Relaxed structures from a DFT study of SiH2(NEt2)2 adsorbed on amorphous HfO2 with 6.7 OH per nm²

They can include metastable forms and reference structures, such as a clean host or a free molecule. Learned potentials proposed many of the starting structures, and made any amorphous part.

A slab (C8H50Hf56N2O126Si), relaxed in r2SCAN+rVV10 with the first 98 atoms held:
243
Lattice="15.2472 0 0 -0.319 15.6743 0 0 0 37" pbc="T T F"
H 7.604 2.005 5
H -0.179 9.842 5
O 8.225 2.324 5.655
O 0.442 10.161 5.655
H 1.45 0.731 6.021
H 4.524 0.803 6.006
H 8.914 8.568 6.021
H 11.988 8.641 6.006
O 8.821 7.727 6.479
O 1.038 15.564 6.479
O 3.826 1.022 6.627
O 11.291 8.86 6.627
H 10.919 1.131 6.691
H 3.136 8.968 6.691
O 7.547 5.319 6.869
O -0.236 13.156 6.869
O 5.129 7.232 7.066
O 12.593 15.069 7.066
Hf 7.816 3.453 7.209
H 10.625 4.383 7.22
Hf 0.033 11.29 7.209
H 2.842 12.22 7.22
O 5.897 3.012 7.3
O 10.089 3.586 7.311
O 13.361 10.85 7.3
O 2.306 11.423 7.311
O 10.721 0.922 7.61
Hf 7.031 7.106 7.559
O 2.938 8.759 7.61
Hf 14.495 14.944 7.559
O 2.511 3.734 7.75
O 9.975 11.571 7.75
O 11.856 6.194 7.916
Hf 10.344 7.409 7.914
O 4.073 14.031 7.916
Hf 2.561 15.247 7.914
Hf 4.123 2.649 7.981
H 1.353 7.215 7.958
Hf 11.587 10.486 7.981
H 8.817 15.052 7.958
O 14.827 1.235 8.287
O 7.044 9.072 8.287
O 0.89 6.638 8.578
O 8.354 14.475 8.578
O 14.596 4.25 8.751
Hf 4.214 7.455 8.782
O 6.813 12.088 8.751
Hf 11.678 15.292 8.782
O 8.764 6.704 8.932
O 0.981 14.541 8.932
Hf 10.463 2.474 9.042
Hf 2.68 10.312 9.042
O 3.262 1.059 9.13
O 8.433 2.797 9.117
Hf 1.417 4.688 9.109
O 10.726 8.896 9.13
O 0.65 10.634 9.117
Hf 8.881 12.526 9.109
Hf 13.088 5.505 9.356
O 3.423 5.713 9.389
O 6.07 6.754 9.431
Hf 5.305 13.342 9.356
O 10.887 13.55 9.389
O 13.534 14.591 9.431
O 11.571 4.074 9.567
O 3.788 11.911 9.567
O 12.37 1.489 9.836
Hf 14.381 2.308 9.78
O 4.587 9.326 9.836
Hf 6.598 10.145 9.78
O 4.514 3.097 9.872
O 11.978 10.934 9.872
O 10.217 0.44 9.973
O 13.995 7.212 9.951
O 2.434 8.277 9.973
O 6.212 15.049 9.951
O 1.076 2.909 10.215
O 8.54 10.746 10.215
O 6.831 4.718 10.661
Hf 7.788 6.702 10.7
Hf 0.68 7.495 10.69
O 14.295 12.555 10.661
Hf 0.005 14.54 10.7
Hf 8.144 15.332 10.69
Hf 4.758 4.939 10.828
Hf 12.222 12.776 10.828
Hf 2.804 2.056 10.92
Hf 10.268 9.893 10.92
O 0.854 5.526 10.956
O 8.318 13.363 10.956
O 11.955 6.266 11.061
O 4.172 14.104 11.061
O 10.081 2.694 11.168
Hf 8.046 3.218 11.179
O 13.575 4.257 11.203
O 2.298 10.531 11.168
Hf 0.263 11.055 11.179
O 5.792 12.095 11.203
O 1.733 0.351 11.336
O 14.592 0.893 11.266
O 7.277 1.348 11.328
O 9.205 8.184 11.339
O 6.818 8.716 11.256
O 14.743 9.182 11.33
O 1.398 13.026 11.543
O 3.05 4.079 11.598
Hf 11.308 4.391 11.634
O 9.192 5.186 11.551
O 10.51 11.915 11.592
Hf 3.538 12.221 11.638
Hf 11.372 0.889 11.746
Hf 3.594 8.731 11.749
O 4.587 6.863 11.793
Hf 13.144 7.805 11.763
O 12.047 14.7 11.794
Hf 5.358 15.641 11.766
O 4.21 1.24 12.161
O 11.679 9.079 12.162
O 9.629 0.075 12.468
O 12.131 2.624 12.495
O 1.846 7.912 12.469
O 4.358 10.457 12.5
Hf 14.953 4.73 12.61
O 14.536 6.728 12.61
Hf 7.165 12.566 12.612
O 6.757 14.568 12.606
O 7.346 6.654 12.728
O 14.804 14.501 12.727
O 5.152 4.562 12.922
O 12.615 12.399 12.914
Hf 0.572 0.934 12.991
Hf 8.037 8.766 12.988
O 2.184 2.277 13.237
O 7.886 3.566 13.244
O 9.65 10.111 13.242
O 7.147 10.601 13.241
O 0.103 11.407 13.245
O 14.928 2.768 13.262
O 10.7 4.809 13.532
O 2.91 12.673 13.51
Hf 3.082 4.208 13.585
Hf 10.544 12.047 13.575
Hf 0.957 13.354 13.748
O 11.81 0.539 13.841
O 1.388 5.271 13.798
Hf 8.737 5.506 13.758
Hf 5.468 6.681 13.75
O 4.031 8.37 13.841
O 8.852 13.104 13.803
Hf 12.937 14.522 13.754
H 14.996 7.143 13.928
H 7.227 14.999 13.905
O 5.94 1.382 14.006
O 13.408 9.227 14.012
Hf 13.131 2.312 14.145
O 13.415 4.494 14.102
O 9.446 7.581 14.072
O 5.619 12.332 14.086
O 1.654 15.426 14.067
Hf 3.673 1.022 14.167
Hf 11.139 8.86 14.163
Hf 5.358 10.15 14.169
O 12.242 7.083 14.326
O 4.444 14.92 14.308
O 14.247 0.581 14.396
Hf 6.19 3.409 14.375
Hf 2.191 7.286 14.372
O 6.47 8.405 14.383
Hf 13.655 11.262 14.371
Hf 9.664 15.121 14.381
O 3.731 5.94 14.627
O 11.201 13.771 14.626
O 4.112 3.021 14.828
O 0.122 7.394 14.847
O 11.577 10.868 14.818
O 7.601 15.248 14.827
O 6.822 5.364 14.863
O 14.271 13.208 14.859
Hf 11.876 5.267 15.093
Hf 4.085 13.107 15.09
O 4.053 10.94 15.608
O 11.999 3.105 15.722
O 9.768 5.293 15.712
O 1.976 13.163 15.699
Hf 6.271 0.29 15.796
Hf 13.728 8.156 15.802
O 2.302 8.531 15.942
H 3.316 10.347 15.857
O 10.108 0.619 15.996
H 11.278 2.521 16.022
H 6.657 10.744 16.015
O 6.689 2.432 16.151
O 14.133 10.285 16.166
H 8.363 12.243 16.197
O 4.214 0.824 16.253
O 11.673 8.727 16.253
H 1.582 13.629 16.442
H 9.377 5.718 16.48
H 7.883 7.654 16.505
H 1.531 8.585 16.527
H 9.336 0.669 16.58
O 12.985 6.242 16.631
H 11.631 9.625 16.605
O 5.327 13.99 16.585
H 4.145 1.686 16.68
H 8.693 9.184 16.691
H 4.684 7.745 16.938
H 7.155 2.592 16.975
H 6.006 6.555 16.956
H 14.612 10.466 16.978
H 10.687 12.366 16.985
H 5.935 13.469 17.135
C 8.548 12.494 17.246
C 8.185 8.393 17.257
H 8.532 13.592 17.288
O 7.384 0.414 17.484
H 13.274 5.959 17.499
O 14.854 8.247 17.488
Si 6.532 10.568 17.506
C 5.334 7.146 17.583
H 10.093 7.501 17.724
H 9.958 10.906 17.68
C 9.924 12 17.675
N 7.01 8.981 17.897
H -0.104 7.482 17.989
N 7.426 11.954 18.024
H 4.696 6.448 18.131
H 5.177 10.712 18.074
H 7.144 15.364 18.106
C 9.173 7.781 18.242
C 6.099 8.042 18.551
H 8.758 6.896 18.731
H 10.188 12.348 18.675
H 9.436 8.499 19.023
H 5.389 8.624 19.144
H 6.662 7.431 19.265
C 7.493 12.156 19.474
H 6.498 14.075 19.549
H 8.275 14.186 19.49
H 6.647 11.624 19.921
H 8.395 11.691 19.892
C 7.431 13.618 19.888
H 7.467 13.707 20.975

A slab (C8H50Hf56N2O126Si), relaxed in r2SCAN+rVV10 with the first 98 atoms held:
243
Lattice="15.2472 0 0 -0.319 15.6743 0 0 0 37" pbc="T T F"
H 7.604 2.005 5
H -0.179 9.842 5
O 8.225 2.324 5.655
O 0.442 10.161 5.655
H 1.45 0.731 6.021
H 4.524 0.803 6.006
H 8.914 8.568 6.021
H 11.988 8.641 6.006
O 8.821 7.727 6.479
O 1.038 15.564 6.479
O 3.826 1.022 6.627
O 11.291 8.86 6.627
H 10.919 1.131 6.691
H 3.136 8.968 6.691
O 7.547 5.319 6.869
O -0.236 13.156 6.869
O 5.129 7.232 7.066
O 12.593 15.069 7.066
Hf 7.816 3.453 7.209
H 10.625 4.383 7.22
Hf 0.033 11.29 7.209
H 2.842 12.22 7.22
O 5.897 3.012 7.3
O 10.089 3.586 7.311
O 13.361 10.85 7.3
O 2.306 11.423 7.311
O 10.721 0.922 7.61
Hf 7.031 7.106 7.559
O 2.938 8.759 7.61
Hf 14.495 14.944 7.559
O 2.511 3.734 7.75
O 9.975 11.571 7.75
O 11.856 6.194 7.916
Hf 10.344 7.409 7.914
O 4.073 14.031 7.916
Hf 2.561 15.247 7.914
Hf 4.123 2.649 7.981
H 1.353 7.215 7.958
Hf 11.587 10.486 7.981
H 8.817 15.052 7.958
O 14.827 1.235 8.287
O 7.044 9.072 8.287
O 0.89 6.638 8.578
O 8.354 14.475 8.578
O 14.596 4.25 8.751
Hf 4.214 7.455 8.782
O 6.813 12.088 8.751
Hf 11.678 15.292 8.782
O 8.764 6.704 8.932
O 0.981 14.541 8.932
Hf 10.463 2.474 9.042
Hf 2.68 10.312 9.042
O 3.262 1.059 9.13
O 8.433 2.797 9.117
Hf 1.417 4.688 9.109
O 10.726 8.896 9.13
O 0.65 10.634 9.117
Hf 8.881 12.526 9.109
Hf 13.088 5.505 9.356
O 3.423 5.713 9.389
O 6.07 6.754 9.431
Hf 5.305 13.342 9.356
O 10.887 13.55 9.389
O 13.534 14.591 9.431
O 11.571 4.074 9.567
O 3.788 11.911 9.567
O 12.37 1.489 9.836
Hf 14.381 2.308 9.78
O 4.587 9.326 9.836
Hf 6.598 10.145 9.78
O 4.514 3.097 9.872
O 11.978 10.934 9.872
O 10.217 0.44 9.973
O 13.995 7.212 9.951
O 2.434 8.277 9.973
O 6.212 15.049 9.951
O 1.076 2.909 10.215
O 8.54 10.746 10.215
O 6.831 4.718 10.661
Hf 7.788 6.702 10.7
Hf 0.68 7.495 10.69
O 14.295 12.555 10.661
Hf 0.005 14.54 10.7
Hf 8.144 15.332 10.69
Hf 4.758 4.939 10.828
Hf 12.222 12.776 10.828
Hf 2.804 2.056 10.92
Hf 10.268 9.893 10.92
O 0.854 5.526 10.956
O 8.318 13.363 10.956
O 11.955 6.266 11.061
O 4.172 14.104 11.061
O 10.081 2.694 11.168
Hf 8.046 3.218 11.179
O 13.575 4.257 11.203
O 2.298 10.531 11.168
Hf 0.263 11.055 11.179
O 5.792 12.095 11.203
O 1.737 0.349 11.337
O 14.596 0.888 11.263
O 7.277 1.347 11.329
O 9.199 8.186 11.335
O 6.809 8.727 11.266
O 14.746 9.182 11.332
O 9.19 5.19 11.549
O 1.407 13.026 11.55
O 3.046 4.08 11.592
Hf 11.311 4.391 11.636
O 10.512 11.917 11.597
Hf 3.526 12.228 11.634
Hf 11.374 0.887 11.742
Hf 3.593 8.725 11.744
O 4.59 6.863 11.79
Hf 13.143 7.799 11.777
O 12.052 14.701 11.79
Hf 5.36 15.641 11.765
O 4.214 1.241 12.163
O 11.68 9.082 12.154
O 9.628 0.074 12.467
O 12.14 2.619 12.479
O 1.857 7.901 12.473
O 4.35 10.461 12.492
Hf 14.955 4.731 12.605
O 14.554 6.732 12.61
Hf 7.171 12.568 12.61
O 6.756 14.567 12.609
O 7.346 6.659 12.728
O 14.809 14.499 12.728
O 5.154 4.563 12.915
O 12.612 12.402 12.919
Hf 0.574 0.932 12.989
Hf 8.039 8.769 12.99
O 2.186 2.276 13.235
O 7.887 3.568 13.244
O 9.65 10.111 13.231
O 0.101 11.409 13.243
O 14.935 2.767 13.259
O 7.149 10.604 13.261
O 10.695 4.796 13.528
O 2.912 12.642 13.53
Hf 3.079 4.213 13.575
Hf 10.545 12.048 13.583
Hf 5.478 6.687 13.749
O 11.813 0.539 13.832
O 1.385 5.264 13.811
Hf 8.75 5.514 13.757
O 4.041 8.374 13.832
O 8.852 13.109 13.801
Hf 0.951 13.345 13.758
Hf 12.936 14.522 13.752
H 15.022 7.172 13.911
H 7.217 14.987 13.927
O 5.944 1.391 14.014
O 13.405 9.225 14.004
Hf 13.129 2.314 14.135
O 13.408 4.491 14.076
O 9.441 7.584 14.065
Hf 5.35 10.15 14.143
O 5.631 12.333 14.095
O 1.659 15.424 14.073
Hf 3.671 1.022 14.167
Hf 11.14 8.86 14.156
O 12.229 7.08 14.26
O 4.457 14.92 14.315
O 14.249 0.581 14.397
Hf 6.192 3.422 14.366
Hf 2.206 7.298 14.389
O 6.471 8.416 14.399
Hf 13.651 11.253 14.373
Hf 9.658 15.127 14.374
O 3.741 5.941 14.621
O 11.198 13.781 14.623
O 4.109 3.029 14.816
O 0.148 7.431 14.832
O 11.571 10.856 14.825
O 7.591 15.24 14.846
O 6.82 5.367 14.86
O 14.278 13.208 14.856
Hf 11.894 5.288 15.086
Hf 4.093 13.104 15.089
O 11.951 3.104 15.672
O 9.789 5.338 15.711
O 4.207 10.941 15.708
O 1.985 13.149 15.707
Hf 6.264 0.32 15.803
Hf 13.745 8.144 15.799
O 10.1 0.689 15.948
H 11.216 2.518 15.942
H 0.456 3.96 15.875
O 2.349 8.581 15.929
H 3.479 10.344 15.979
O 14.148 10.292 16.146
H 0.99 1.538 16.156
O 6.659 2.455 16.17
O 11.675 8.637 16.239
O 4.207 0.871 16.254
H 9.411 5.827 16.447
H 9.328 0.751 16.53
H 14.317 3.072 16.489
H 1.599 8.618 16.541
H 1.594 13.603 16.458
H 4.152 1.759 16.627
O 13.155 6.165 16.553
O 5.224 14.069 16.616
C 0.083 3.412 16.746
H 11.591 9.487 16.687
H 3.691 4.398 16.836
H 1.648 6.014 16.795
C 0.963 2.199 17.027
H 7.153 2.63 16.975
H 13.828 5.649 17.049
H 14.593 10.449 16.982
H 5.736 5.711 17.169
H 1.983 2.507 17.268
H 4.31 6.724 17.427
O 7.386 0.419 17.49
O 14.805 8.307 17.505
H 5.517 13.783 17.482
C 4.876 5.876 17.824
H 0.584 1.603 17.86
N -0.04 4.375 17.854
C 3.989 4.637 17.861
H 7.364 15.332 17.991
Si 1.333 5.422 18.116
H 13.028 2.573 18.159
H 4.561 3.769 18.219
H 14.9 7.608 18.156
H 12.513 4.234 18.459
N 2.798 4.779 18.701
H 5.233 6.144 18.819
C 13.114 3.411 18.852
C 14.556 3.841 19.064
H 0.804 6.386 19.12
H 15.127 2.999 19.48
H 12.682 3.098 19.804
H 14.585 4.635 19.817
H 2.999 3.094 19.943
C 2.86 4.183 20.028
H 1.886 4.327 20.51
H 4.938 4.572 20.52
C 3.945 4.758 20.93
H 3.819 5.835 21.047
H 3.901 4.29 21.916

A slab (C8H50Hf56N2O126Si), relaxed in r2SCAN+rVV10 with the first 98 atoms held:
243
Lattice="15.2472 0 0 -0.319 15.6743 0 0 0 37" pbc="T T F"
H 7.604 2.005 5
H -0.179 9.842 5
O 8.225 2.324 5.655
O 0.442 10.161 5.655
H 1.45 0.731 6.021
H 4.524 0.803 6.006
H 8.914 8.568 6.021
H 11.988 8.641 6.006
O 8.821 7.727 6.479
O 1.038 15.564 6.479
O 3.826 1.022 6.627
O 11.291 8.86 6.627
H 10.919 1.131 6.691
H 3.136 8.968 6.691
O 7.547 5.319 6.869
O -0.236 13.156 6.869
O 5.129 7.232 7.066
O 12.593 15.069 7.066
Hf 7.816 3.453 7.209
H 10.625 4.383 7.22
Hf 0.033 11.29 7.209
H 2.842 12.22 7.22
O 5.897 3.012 7.3
O 10.089 3.586 7.311
O 13.361 10.85 7.3
O 2.306 11.423 7.311
O 10.721 0.922 7.61
Hf 7.031 7.106 7.559
O 2.938 8.759 7.61
Hf 14.495 14.944 7.559
O 2.511 3.734 7.75
O 9.975 11.571 7.75
O 11.856 6.194 7.916
Hf 10.344 7.409 7.914
O 4.073 14.031 7.916
Hf 2.561 15.247 7.914
Hf 4.123 2.649 7.981
H 1.353 7.215 7.958
Hf 11.587 10.486 7.981
H 8.817 15.052 7.958
O 14.827 1.235 8.287
O 7.044 9.072 8.287
O 0.89 6.638 8.578
O 8.354 14.475 8.578
O 14.596 4.25 8.751
Hf 4.214 7.455 8.782
O 6.813 12.088 8.751
Hf 11.678 15.292 8.782
O 8.764 6.704 8.932
O 0.981 14.541 8.932
Hf 10.463 2.474 9.042
Hf 2.68 10.312 9.042
O 3.262 1.059 9.13
O 8.433 2.797 9.117
Hf 1.417 4.688 9.109
O 10.726 8.896 9.13
O 0.65 10.634 9.117
Hf 8.881 12.526 9.109
Hf 13.088 5.505 9.356
O 3.423 5.713 9.389
O 6.07 6.754 9.431
Hf 5.305 13.342 9.356
O 10.887 13.55 9.389
O 13.534 14.591 9.431
O 11.571 4.074 9.567
O 3.788 11.911 9.567
O 12.37 1.489 9.836
Hf 14.381 2.308 9.78
O 4.587 9.326 9.836
Hf 6.598 10.145 9.78
O 4.514 3.097 9.872
O 11.978 10.934 9.872
O 10.217 0.44 9.973
O 13.995 7.212 9.951
O 2.434 8.277 9.973
O 6.212 15.049 9.951
O 1.076 2.909 10.215
O 8.54 10.746 10.215
O 6.831 4.718 10.661
Hf 7.788 6.702 10.7
Hf 0.68 7.495 10.69
O 14.295 12.555 10.661
Hf 0.005 14.54 10.7
Hf 8.144 15.332 10.69
Hf 4.758 4.939 10.828
Hf 12.222 12.776 10.828
Hf 2.804 2.056 10.92
Hf 10.268 9.893 10.92
O 0.854 5.526 10.956
O 8.318 13.363 10.956
O 11.955 6.266 11.061
O 4.172 14.104 11.061
O 10.081 2.694 11.168
Hf 8.046 3.218 11.179
O 13.575 4.257 11.203
O 2.298 10.531 11.168
Hf 0.263 11.055 11.179
O 5.792 12.095 11.203
O 1.738 0.347 11.332
O 14.598 0.877 11.255
O 7.278 1.346 11.331
O 9.198 8.187 11.336
O 6.809 8.729 11.266
O 14.744 9.183 11.329
O 9.183 5.187 11.547
O 3.045 4.081 11.593
Hf 11.321 4.383 11.638
O 10.512 11.917 11.596
Hf 3.527 12.228 11.633
O 1.409 13.023 11.552
Hf 3.594 8.728 11.742
Hf 11.379 0.9 11.752
O 4.587 6.865 11.787
Hf 13.143 7.802 11.768
O 12.048 14.703 11.792
Hf 5.359 15.642 11.766
O 4.212 1.24 12.166
O 11.679 9.079 12.161
O 9.633 0.079 12.47
O 12.135 2.627 12.516
O 1.848 7.908 12.468
O 4.353 10.462 12.487
Hf 14.95 4.728 12.611
O 14.544 6.731 12.611
Hf 7.17 12.569 12.61
O 6.757 14.568 12.608
O 7.341 6.663 12.726
O 14.807 14.491 12.725
O 5.148 4.563 12.916
O 12.614 12.403 12.917
Hf 0.574 0.928 12.983
Hf 8.037 8.771 12.991
O 2.185 2.272 13.225
O 14.923 2.759 13.225
O 7.879 3.571 13.246
O 9.649 10.114 13.234
O 0.102 11.399 13.241
O 7.149 10.606 13.26
O 10.691 4.823 13.518
O 2.918 12.639 13.53
Hf 3.074 4.211 13.578
Hf 10.543 12.049 13.582
Hf 5.471 6.69 13.748
Hf 12.931 14.52 13.743
O 11.822 0.535 13.843
O 1.38 5.262 13.814
Hf 8.734 5.511 13.751
O 4.033 8.38 13.83
O 8.853 13.113 13.8
Hf 0.958 13.341 13.752
H 15 7.135 13.932
H 7.215 14.985 13.927
O 5.937 1.396 14.018
O 13.411 9.222 14.011
O 13.41 4.503 14.094
O 9.44 7.587 14.067
Hf 5.349 10.152 14.14
O 5.633 12.333 14.095
O 1.665 15.402 14.052
Hf 3.662 1.022 14.172
Hf 13.152 2.317 14.181
Hf 11.134 8.858 14.163
O 12.235 7.085 14.309
O 4.459 14.922 14.314
O 14.259 0.568 14.391
Hf 6.182 3.427 14.376
Hf 2.19 7.297 14.371
O 6.466 8.419 14.396
Hf 13.653 11.254 14.37
Hf 9.657 15.128 14.372
O 3.73 5.951 14.608
O 11.198 13.781 14.629
O 4.101 3.034 14.827
O 11.576 10.864 14.819
O 7.588 15.239 14.845
O 6.805 5.373 14.859
O 0.126 7.387 14.853
O 14.283 13.194 14.852
Hf 11.865 5.267 15.086
Hf 4.096 13.107 15.089
O 11.902 3.116 15.675
O 9.755 5.316 15.7
O 4.21 10.942 15.709
O 1.993 13.136 15.708
Hf 6.262 0.322 15.802
Hf 13.723 8.151 15.8
O 10.081 0.708 15.935
H 11.153 2.534 15.909
H 14.557 2.939 15.932
O 2.305 8.583 15.911
H 1.282 1.584 15.996
H 3.476 10.353 15.977
O 6.663 2.451 16.17
O 11.666 8.699 16.249
O 14.131 10.284 16.164
O 4.201 0.862 16.256
H 9.364 5.783 16.444
H 0.044 15.17 16.406
H 9.307 0.763 16.516
H 1.531 8.649 16.49
H 1.614 13.563 16.481
H 4.122 1.744 16.637
H 0.256 4.907 16.615
O 13.007 6.224 16.61
H 11.604 9.582 16.633
O 5.225 14.069 16.617
H 2.772 4.818 16.829
Si 0.214 2.166 16.859
H 13.708 14.712 16.948
H 7.142 2.631 16.982
H 14.606 10.451 16.981
H 2.113 6.42 17.205
C 14.647 15.161 17.287
H 13.419 5.862 17.396
O 7.394 0.415 17.486
H 12.008 0.777 17.549
C 2.143 5.376 17.527
O 14.853 8.257 17.483
H 5.518 13.785 17.484
C 0.74 4.791 17.59
N 14.758 0.868 17.698
N 0.694 3.384 17.961
H -0.138 7.5 18.012
H 0.114 13.26 18.019
H 7.37 15.322 17.979
H 0.143 5.378 18.311
C 0.012 14.289 18.376
C 12.422 0.469 18.512
H 2.634 5.365 18.502
H 12.147 15.053 18.523
H 0.997 14.661 18.673
C 13.786 1.096 18.766
H 13.672 2.178 18.877
H 2.444 3.203 19.141
C 1.362 3.024 19.209
H 11.724 0.777 19.293
H 1.236 1.947 19.347
H 14.632 14.254 19.27
H 14.186 0.733 19.724
C 0.806 3.755 20.425
H 0.997 4.829 20.377
H 14.976 3.605 20.508
H 1.275 3.381 21.336

A slab (C8H50Hf56N2O126Si), relaxed in r2SCAN+rVV10 with the first 98 atoms held:
243
Lattice="15.2472 0 0 -0.319 15.6743 0 0 0 37" pbc="T T F"
H 7.604 2.005 5
H -0.179 9.842 5
O 8.225 2.324 5.655
O 0.442 10.161 5.655
H 1.45 0.731 6.021
H 4.524 0.803 6.006
H 8.914 8.568 6.021
H 11.988 8.641 6.006
O 8.821 7.727 6.479
O 1.038 15.564 6.479
O 3.826 1.022 6.627
O 11.291 8.86 6.627
H 10.919 1.131 6.691
H 3.136 8.968 6.691
O 7.547 5.319 6.869
O -0.236 13.156 6.869
O 5.129 7.232 7.066
O 12.593 15.069 7.066
Hf 7.816 3.453 7.209
H 10.625 4.383 7.22
Hf 0.033 11.29 7.209
H 2.842 12.22 7.22
O 5.897 3.012 7.3
O 10.089 3.586 7.311
O 13.361 10.85 7.3
O 2.306 11.423 7.311
O 10.721 0.922 7.61
Hf 7.031 7.106 7.559
O 2.938 8.759 7.61
Hf 14.495 14.944 7.559
O 2.511 3.734 7.75
O 9.975 11.571 7.75
O 11.856 6.194 7.916
Hf 10.344 7.409 7.914
O 4.073 14.031 7.916
Hf 2.561 15.247 7.914
Hf 4.123 2.649 7.981
H 1.353 7.215 7.958
Hf 11.587 10.486 7.981
H 8.817 15.052 7.958
O 14.827 1.235 8.287
O 7.044 9.072 8.287
O 0.89 6.638 8.578
O 8.354 14.475 8.578
O 14.596 4.25 8.751
Hf 4.214 7.455 8.782
O 6.813 12.088 8.751
Hf 11.678 15.292 8.782
O 8.764 6.704 8.932
O 0.981 14.541 8.932
Hf 10.463 2.474 9.042
Hf 2.68 10.312 9.042
O 3.262 1.059 9.13
O 8.433 2.797 9.117
Hf 1.417 4.688 9.109
O 10.726 8.896 9.13
O 0.65 10.634 9.117
Hf 8.881 12.526 9.109
Hf 13.088 5.505 9.356
O 3.423 5.713 9.389
O 6.07 6.754 9.431
Hf 5.305 13.342 9.356
O 10.887 13.55 9.389
O 13.534 14.591 9.431
O 11.571 4.074 9.567
O 3.788 11.911 9.567
O 12.37 1.489 9.836
Hf 14.381 2.308 9.78
O 4.587 9.326 9.836
Hf 6.598 10.145 9.78
O 4.514 3.097 9.872
O 11.978 10.934 9.872
O 10.217 0.44 9.973
O 13.995 7.212 9.951
O 2.434 8.277 9.973
O 6.212 15.049 9.951
O 1.076 2.909 10.215
O 8.54 10.746 10.215
O 6.831 4.718 10.661
Hf 7.788 6.702 10.7
Hf 0.68 7.495 10.69
O 14.295 12.555 10.661
Hf 0.005 14.54 10.7
Hf 8.144 15.332 10.69
Hf 4.758 4.939 10.828
Hf 12.222 12.776 10.828
Hf 2.804 2.056 10.92
Hf 10.268 9.893 10.92
O 0.854 5.526 10.956
O 8.318 13.363 10.956
O 11.955 6.266 11.061
O 4.172 14.104 11.061
O 10.081 2.694 11.168
Hf 8.046 3.218 11.179
O 13.575 4.257 11.203
O 2.298 10.531 11.168
Hf 0.263 11.055 11.179
O 5.792 12.095 11.203
O 1.736 0.346 11.327
O 14.597 0.881 11.258
O 7.279 1.346 11.329
O 9.201 8.185 11.337
O 6.812 8.726 11.264
O 14.743 9.184 11.328
O 9.186 5.188 11.549
O 3.048 4.083 11.596
Hf 11.318 4.385 11.636
O 10.511 11.917 11.593
Hf 3.529 12.227 11.632
O 1.409 13.024 11.551
Hf 3.588 8.724 11.746
Hf 11.377 0.898 11.751
O 4.587 6.865 11.792
Hf 13.142 7.801 11.768
O 12.048 14.705 11.79
Hf 5.361 15.642 11.766
O 4.213 1.234 12.164
O 11.683 9.085 12.158
O 9.633 0.079 12.471
O 12.136 2.628 12.513
O 1.846 7.909 12.47
O 4.351 10.458 12.492
Hf 14.955 4.731 12.607
O 14.547 6.733 12.604
Hf 7.17 12.568 12.612
O 6.756 14.565 12.611
O 7.341 6.66 12.728
O 14.806 14.493 12.724
O 5.15 4.563 12.916
O 12.613 12.407 12.915
Hf 0.576 0.928 12.981
Hf 8.035 8.768 12.989
O 2.188 2.269 13.208
O 14.929 2.763 13.228
O 7.888 3.567 13.243
O 9.647 10.113 13.228
O 0.098 11.406 13.243
O 7.145 10.602 13.26
O 10.694 4.815 13.523
O 2.921 12.641 13.528
Hf 3.073 4.205 13.584
Hf 10.541 12.053 13.578
Hf 0.962 13.346 13.749
Hf 12.934 14.528 13.745
O 11.821 0.541 13.843
O 1.381 5.268 13.806
Hf 8.736 5.511 13.753
Hf 5.469 6.682 13.752
O 4.027 8.373 13.839
O 8.85 13.111 13.801
H 14.997 7.149 13.922
H 7.224 14.986 13.925
O 5.948 1.383 14.008
O 13.414 9.239 14.011
O 1.673 15.395 14.039
O 13.422 4.505 14.099
O 9.442 7.586 14.066
Hf 5.347 10.146 14.144
O 5.632 12.328 14.101
Hf 3.665 1.015 14.167
Hf 13.154 2.32 14.17
Hf 11.131 8.861 14.156
O 12.244 7.09 14.28
O 4.458 14.917 14.323
O 14.26 0.575 14.388
Hf 6.189 3.417 14.364
Hf 2.191 7.279 14.38
O 6.465 8.414 14.395
Hf 13.648 11.27 14.37
Hf 9.663 15.13 14.378
O 3.732 5.936 14.623
O 11.199 13.781 14.623
O 4.117 3.019 14.808
O 0.12 7.4 14.843
O 11.57 10.867 14.815
O 7.597 15.239 14.844
O 6.811 5.365 14.858
O 14.278 13.212 14.858
Hf 11.875 5.282 15.077
Hf 4.094 13.102 15.092
O 11.946 3.124 15.694
O 9.767 5.322 15.703
O 4.215 10.938 15.719
O 1.985 13.122 15.702
Hf 6.269 0.315 15.8
H 1.54 1.66 15.795
Hf 13.727 8.177 15.792
O 10.102 0.684 15.958
H 11.209 2.538 15.952
H 14.664 2.955 16.004
O 2.315 8.482 15.975
H 3.49 10.352 16.009
O 6.665 2.447 16.163
O 11.663 8.707 16.24
O 14.108 10.308 16.172
O 4.22 0.876 16.258
H 9.38 5.797 16.444
H 9.326 0.745 16.535
H 1.528 8.571 16.535
H 1.562 13.509 16.474
H 4.18 1.783 16.587
O 12.986 6.259 16.608
H 11.601 9.597 16.609
O 5.222 14.068 16.621
Si 0.594 2.352 16.701
H 0.096 5.192 16.674
H 4.046 4.344 16.915
H 7.141 2.632 16.977
H 14.6 10.476 16.98
H 14.734 14.138 17.025
N 1.409 3.728 17.337
H 1.746 0.018 17.481
O 7.393 0.412 17.488
C 0.73 4.999 17.543
H 13.246 6 17.494
O 14.873 8.287 17.465
H 5.524 13.779 17.483
H 1.474 5.805 17.558
N 0.018 1.129 17.739
H -0.043 7.513 17.921
H 13.477 2.141 18.015
C 3.744 4.382 17.962
C -0.15 14.33 18.037
H 7.364 15.323 17.989
C 0.865 0.009 18.134
H 2.856 2.422 18.053
H 13.345 0.414 18.213
C 2.554 3.465 18.21
H 3.515 5.421 18.206
H 0.542 13.533 18.329
C 13.993 1.271 18.436
H 4.587 4.079 18.586
H 14.248 14.264 18.719
H 14.321 4.311 18.766
C 15.142 5.032 18.827
H 14.713 6.019 19.033
H 1.245 0.148 19.157
H 2.262 3.516 19.27
H 0.495 4.773 19.7
C 14.125 1.434 19.946
H 14.778 2.275 20.191
H 14.545 0.539 20.409
H 13.147 1.612 20.398
